Relaxed structures: YRhAl5

One point defect at a time was put into YRhAl5: Y-on-Al antisite (11-fold site); Al-on-Y antisite. The perfect cell has 56 atoms. Its lattice was held, and the atoms relaxed.

YRhAl5 (P4/mmm), relaxed in r2SCAN+rVV10:
{"group": "P4/mmm", "cell": {"a": 4.264, "c": 6.876}, "sites": [["Al", "1c", 0.5, 0.5, 0], ["Al", "4i", 0, 0.5, 0.3053], ["Rh", "1b", 0, 0, 0.5], ["Y", "1a", 0, 0, 0]]}

A neutral Y-on-Al antisite (11-fold site) in YRhAl5 (P4/mmm), 56-atom cell, relaxed in r2SCAN:
{"group": "Fmm2", "cell": {"a": 17.09, "b": 17.09, "c": 13.776}, "sites": [["Al", "4a", 0, 0, 0.2327], ["Al", "4a", 0, 0, 0.5289], ["Al", "4a", 0, 0, 0.7245], ["Al", "8b", 0.25, 0.25, 0.0266], ["Al", "8b", 0.25, 0.25, 0.2214], ["Al", "8c", 0, 0.125, 0.3764], ["Al", "8c", 0, 0.1265, 0.8661], ["Al", "8c", 0, 0.2466, 0.0274], ["Al", "8c", 0, 0.2499, 0.7211], ["Al", "8d", 0.2482, 0, 0.53], ["Al", "8d", 0.2486, 0, 0.7246], ["Al", "16e", 0.123, 0.1251, 0.2227], ["Al", "16e", 0.1243, 0.1257, 0.5276], ["Al", "16e", 0.1247, 0.1255, 0.7213], ["Al", "16e", 0.1342, 0.1256, 0.0279], ["Al", "16e", 0.2487, 0.1259, 0.3752], ["Rh", "8d", 0.1238, 0, 0.6256], ["Rh", "8d", 0.1297, 0, 0.1309], ["Rh", "16e", 0.1252, 0.2497, 0.1245], ["Y", "4a", 0, 0, 0.0227], ["Y", "8d", 0.1258, 0, 0.3769], ["Y", "8d", 0.1301, 0, 0.8719], ["Y", "16e", 0.1249, 0.2499, 0.8743]]}

A neutral Y-on-Al antisite (11-fold site) in YRhAl5 (P4/mmm), 56-atom cell, relaxed in PBEsol:
{"group": "Fmm2", "cell": {"a": 17.003, "b": 17.003, "c": 13.737}, "sites": [["Al", "4a", 0, 0, 0.2325], ["Al", "4a", 0, 0, 0.5283], ["Al", "4a", 0, 0, 0.7249], ["Al", "8b", 0.25, 0.25, 0.0261], ["Al", "8b", 0.25, 0.25, 0.2219], ["Al", "8c", 0, 0.1251, 0.3764], ["Al", "8c", 0, 0.1264, 0.8672], ["Al", "8c", 0, 0.2463, 0.0269], ["Al", "8c", 0, 0.2499, 0.7216], ["Al", "8d", 0.2482, 0, 0.5293], ["Al", "8d", 0.2487, 0, 0.725], ["Al", "16e", 0.123, 0.1252, 0.2232], ["Al", "16e", 0.1242, 0.1257, 0.5271], ["Al", "16e", 0.1249, 0.1255, 0.7219], ["Al", "16e", 0.1337, 0.1255, 0.0273], ["Al", "16e", 0.2487, 0.1259, 0.3749], ["Rh", "8d", 0.1239, 0, 0.6257], ["Rh", "8d", 0.1293, 0, 0.1307], ["Rh", "16e", 0.1252, 0.2497, 0.1245], ["Y", "4a", 0, 0, 0.0226], ["Y", "8d", 0.1256, 0, 0.3767], ["Y", "8d", 0.1299, 0, 0.872], ["Y", "16e", 0.1249, 0.2499, 0.8743]]}

A neutral Y-on-Al antisite (11-fold site) in YRhAl5 (P4/mmm), 56-atom cell, relaxed in r2SCAN+rVV10:
{"group": "Fmm2", "cell": {"a": 17.056, "b": 17.056, "c": 13.753}, "sites": [["Al", "4a", 0, 0, 0.2326], ["Al", "4a", 0, 0, 0.5288], ["Al", "4a", 0, 0, 0.7247], ["Al", "8b", 0.25, 0.25, 0.0265], ["Al", "8b", 0.25, 0.25, 0.2215], ["Al", "8c", 0, 0.125, 0.3765], ["Al", "8c", 0, 0.1265, 0.8662], ["Al", "8c", 0, 0.2465, 0.0273], ["Al", "8c", 0, 0.2499, 0.7212], ["Al", "8d", 0.2482, 0, 0.5298], ["Al", "8d", 0.2487, 0, 0.7246], ["Al", "16e", 0.1229, 0.1251, 0.2228], ["Al", "16e", 0.1242, 0.1257, 0.5275], ["Al", "16e", 0.1248, 0.1255, 0.7214], ["Al", "16e", 0.1341, 0.1256, 0.0278], ["Al", "16e", 0.2487, 0.1259, 0.3751], ["Rh", "8d", 0.1238, 0, 0.6257], ["Rh", "8d", 0.1296, 0, 0.1308], ["Rh", "16e", 0.1252, 0.2497, 0.1245], ["Y", "4a", 0, 0, 0.0226], ["Y", "8d", 0.1258, 0, 0.3769], ["Y", "8d", 0.13, 0, 0.872], ["Y", "16e", 0.1249, 0.2499, 0.8743]]}

A neutral Al-on-Y antisite in YRhAl5 (P4/mmm), 56-atom cell, relaxed in r2SCAN:
{"group": "I4/mmm", "cell": {"a": 12.084, "c": 13.776}, "sites": [["Al", "2a", 0, 0, 0], ["Al", "8i", 0, 0.2427, 0], ["Al", "8j", 0, 0.251, 0.5], ["Al", "16m", 0.1227, 0.1227, 0.1486], ["Al", "16m", 0.1251, 0.1251, 0.3455], ["Al", "32o", 0.1248, 0.3741, 0.1526], ["Rh", "4d", 0, 0.5, 0.25], ["Rh", "4e", 0, 0, 0.2507], ["Rh", "8f", 0.25, 0.25, 0.25], ["Y", "2b", 0, 0, 0.5], ["Y", "4c", 0, 0.5, 0], ["Y", "8h", 0.2478, 0.2478, 0.5]]}

A neutral Al-on-Y antisite in YRhAl5 (P4/mmm), 56-atom cell, relaxed in PBEsol:
{"group": "I4/mmm", "cell": {"a": 12.023, "c": 13.737}, "sites": [["Al", "2a", 0, 0, 0], ["Al", "8i", 0, 0.2438, 0], ["Al", "8j", 0, 0.2509, 0.5], ["Al", "16m", 0.1232, 0.1232, 0.1488], ["Al", "16m", 0.1251, 0.1251, 0.3463], ["Al", "32o", 0.1249, 0.3743, 0.1521], ["Rh", "4d", 0, 0.5, 0.25], ["Rh", "4e", 0, 0, 0.2507], ["Rh", "8f", 0.25, 0.25, 0.25], ["Y", "2b", 0, 0, 0.5], ["Y", "4c", 0, 0.5, 0], ["Y", "8h", 0.248, 0.248, 0.5]]}

A neutral Al-on-Y antisite in YRhAl5 (P4/mmm), 56-atom cell, relaxed in r2SCAN+rVV10:
{"group": "I4/mmm", "cell": {"a": 12.06, "c": 13.753}, "sites": [["Al", "2a", 0, 0, 0], ["Al", "8i", 0, 0.2429, 0], ["Al", "8j", 0, 0.2509, 0.5], ["Al", "16m", 0.1228, 0.1228, 0.1486], ["Al", "16m", 0.1251, 0.1251, 0.3456], ["Al", "32o", 0.1248, 0.3741, 0.1525], ["Rh", "4d", 0, 0.5, 0.25], ["Rh", "4e", 0, 0, 0.2507], ["Rh", "8f", 0.25, 0.25, 0.25], ["Y", "2b", 0, 0, 0.5], ["Y", "4c", 0, 0.5, 0], ["Y", "8h", 0.2478, 0.2478, 0.5]]}
